Relaxed point defects in Zn5SeS4 (R3m)

Each is one defect in a periodic cell, named by the atoms that it adds and removes. Nearby atoms may have rearranged, and its site needn't be the most stable one. Unless it was free, the lattice is the bulk crystal's, which may come from another functional.

One Zn vacancy (S28Se7Zn34, net moment 0.8 μB), relaxed in r2SCAN+rVV10:
69
Lattice="7.6683 6.6409 0 -9.5854 3.3205 0 -9.5854 1.1068 15.6601" pbc="T T T"
Zn -5.748 3.327 0.015
Zn -3.831 6.641 0.023
Zn -0.006 6.637 0.015
Zn 3.841 6.637 0.015
Zn -9.579 3.328 0.079
Zn -1.907 3.311 0.075
Zn 1.913 3.318 0.08
Se -1.723 3.186 2.498
Se 1.705 3.215 2.498
Se -5.696 3.333 2.468
Se -9.566 3.556 2.497
Se -3.83 6.643 2.479
Se 3.817 6.586 2.468
Se -0.039 6.68 2.467
Zn -3.74 2.198 3.377
Zn -7.701 2.3 3.374
Zn -1.91 5.426 3.369
Zn 1.858 5.458 3.375
Zn -5.842 5.583 3.366
Zn -3.744 8.915 3.37
S -9.588 5.535 5.596
S -7.669 2.23 5.686
S -3.824 2.204 5.687
S -5.767 5.537 5.682
S -1.913 5.522 5.684
S 1.899 5.528 5.686
S -3.828 8.868 5.685
Zn -5.754 1.107 6.422
Zn -0.006 4.335 6.428
Zn -3.842 4.426 6.422
Zn -11.422 4.471 6.429
Zn -7.746 4.477 6.424
Zn -1.915 7.744 6.424
Zn -5.752 7.755 6.423
S -5.753 1.107 8.759
S -11.507 4.427 8.773
S -7.665 4.426 8.77
S -3.834 4.427 8.76
S -5.754 7.748 8.76
S -1.919 7.749 8.762
S -9.587 7.752 8.771
Zn -13.421 3.321 9.514
Zn -9.585 3.326 9.515
Zn -5.75 3.32 9.514
Zn -11.499 6.64 9.518
Zn -7.673 6.639 9.516
Zn -3.837 6.641 9.514
Zn -0.002 6.642 9.514
S -13.42 3.321 11.851
S -9.585 3.32 11.852
S -5.745 3.316 11.853
S -11.502 6.647 11.855
S -7.667 6.64 11.853
S -3.84 6.639 11.85
S -9.586 9.963 11.851
Zn -11.502 2.213 12.605
Zn -7.667 2.215 12.606
Zn -13.411 5.532 12.609
Zn -9.585 5.534 12.605
Zn -5.755 5.528 12.609
Zn -11.505 8.863 12.608
Zn -7.669 8.855 12.603
S -11.5 2.21 14.934
S -17.25 5.536 14.935
S -13.401 5.531 14.948
S -9.585 5.533 14.935
S -5.759 5.522 14.947
S -11.506 8.87 14.946
S -7.668 8.854 14.939
